Relaxed point defects in Sc3B5O12 (Pmna)

Each is one defect in a periodic cell, named by the atoms that it adds and removes. Nearby atoms may have rearranged, and its site needn't be the most stable one. Unless it was free, the lattice is the bulk crystal's, which may come from another functional.

One interstitial H atom (B40HO96Sc24, net moment 1 μB), relaxed in r2SCAN with the lattice free:
161
Lattice="0 8.8691 0.003 0 0.0042 12.2371 12.4479 -13.3079 -12.2416" pbc="T T T"
H 12.441 -6.858 -12.176
O 12.441 -12.256 -11.47
O 12.441 -7.63 -11.503
B 12.441 -11.24 -10.47
O 11.265 -10.326 -10.521
O 11.263 -5.845 -10.416
B 12.441 -6.71 -10.314
O 12.441 -11.979 -9.107
O 12.441 -7.545 -9.101
Sc 10.737 -8.828 -8.51
Sc 10.744 -4.391 -8.518
O 8.749 -7.892 -8
B 8.723 -6.467 -7.962
O 8.754 -3.456 -8.004
B 8.735 -2.033 -7.963
O 12.441 -9.873 -7.913
O 12.441 -5.445 -7.879
B 12.441 -11.267 -7.739
B 12.441 -6.831 -7.697
O 11.24 -11.828 -7.089
O 11.24 -7.401 -7.077
O 9.546 -10.187 -6.904
O 9.548 -5.753 -6.908
B 10.423 -11.093 -6.136
B 10.415 -6.658 -6.134
Sc 7.834 -4.442 -6.129
Sc 7.833 -0.005 -6.129
O 9.533 -7.556 -5.372
O 9.536 -3.123 -5.369
O 6.212 -5.494 -5.344
O 6.222 -1.06 -5.342
O 11.24 -10.361 -5.178
O 11.238 -5.924 -5.182
B 12.441 -10.923 -4.529
B 12.441 -6.487 -4.55
O 12.441 -12.314 -4.353
O 12.441 -7.875 -4.37
O 7.388 -7.416 -4.399
O 5.046 -2.981 -4.397
O 7.395 -2.981 -4.384
O 5.039 1.454 -4.382
B 8.728 -6.844 -4.304
B 6.215 -6.511 -4.348
O 8.752 -5.419 -4.268
B 8.736 -2.408 -4.299
B 6.219 -2.077 -4.346
O 8.756 -0.985 -4.261
Sc 10.74 -4.497 -3.755
Sc 10.748 -8.931 -3.748
O 12.441 -10.208 -3.16
O 12.441 -5.768 -3.164
O 9.318 -7.449 -3.081
O 9.34 -3.014 -3.076
O 6.224 -5.768 -2.982
O 6.211 -1.334 -2.98
Sc 4.538 -4.494 -2.413
Sc 7.906 -4.491 -2.409
Sc 4.529 -0.057 -2.407
Sc 7.896 -0.059 -2.411
O 9.895 -9.86 -1.885
B 9.921 -6.848 -1.864
B 12.441 -6.538 -1.879
O 9.916 -5.424 -1.897
B 2.513 -2.413 -1.862
O 2.518 -0.989 -1.896
O 2.539 3.444 -1.88
B 12.441 -10.938 -1.79
O 11.264 -7.443 -1.797
O 6.214 -3.435 -1.785
B 9.919 -2.416 -1.847
O 6.221 1 -1.784
B 2.515 2.019 -1.846
O 11.265 -11.849 -1.737
B 6.226 -6.478 -1.614
B 6.208 -2.044 -1.612
O 7.43 -5.914 -0.965
O 5.005 -1.48 -0.963
O 7.411 -1.48 -0.966
O 5.024 2.954 -0.964
O 12.441 -9.914 -0.797
O 9.122 -7.559 -0.79
O 12.441 -5.61 -0.76
O 3.312 -3.124 -0.788
O 9.105 -3.124 -0.782
O 3.329 1.31 -0.781
Sc 10.752 -8.931 -0.047
B 8.253 -6.65 -0.016
Sc 10.795 -4.404 -0.008
B 4.182 -2.215 -0.015
B 8.222 -2.218 -0.016
Sc 1.639 0.031 -0.006
B 4.212 2.216 -0.014
Sc 1.682 4.373 -0.043
O 9.158 -5.757 0.739
O 3.276 -1.322 0.741
O 9.11 -1.316 0.75
O 3.324 3.118 0.751
O 7.435 -7.371 0.948
O 4.999 -2.936 0.95
O 7.405 -2.945 0.94
O 5.029 1.489 0.941
B 6.207 -2.378 1.593
B 6.227 2.057 1.594
O 1.169 2.982 1.721
B 9.917 -6.457 1.838
O 6.219 -5.422 1.768
B 2.517 -2.022 1.84
B 9.92 -2.026 1.822
O 6.215 -0.988 1.769
B 2.515 2.409 1.824
O 1.171 7.463 1.826
O 9.925 -7.88 1.865
O 9.896 -3.448 1.852
O 2.538 0.987 1.854
O 2.509 5.424 1.869
Sc 4.528 -4.366 2.385
Sc 7.897 -4.356 2.385
Sc 4.537 0.079 2.387
Sc 7.906 0.069 2.387
O 9.283 -5.858 3.039
O 6.212 -3.091 2.961
O 3.151 -1.424 3.04
O 9.323 -1.424 3.043
O 6.222 1.343 2.963
O 3.112 3.011 3.044
Sc 1.69 0.048 3.721
Sc 1.697 4.48 3.732
O 3.685 -3.453 4.238
O 3.68 0.982 4.235
B 6.22 -2.358 4.336
B 3.711 -2.028 4.277
B 6.214 2.076 4.338
B 3.699 2.406 4.276
O 7.386 -5.892 4.395
O 5.048 -1.458 4.397
O 7.396 -1.456 4.377
O 5.038 2.978 4.379
O 1.194 1.48 5.152
O 1.194 5.907 5.165
O 6.223 -3.382 5.326
O 2.887 -1.315 5.331
O 6.211 1.053 5.327
O 2.888 3.121 5.338
Sc 4.601 -4.435 6.106
Sc 4.6 -0.003 6.109
B 2.011 2.215 6.105
B 2.019 6.65 6.107
O 2.898 1.316 6.869
O 2.901 5.752 6.87
O 1.194 2.947 7.064
O 1.196 7.384 7.059
B 3.706 -2.405 7.934
B 3.698 2.031 7.939
O 3.682 -0.98 7.97
O 3.678 3.454 7.978
Sc 1.694 -0.058 8.483
Sc 1.686 4.377 8.493
O 3.116 -3.01 9.158
O 3.094 1.425 9.163
O 1.17 5.865 10.445
O 1.169 1.459 10.505
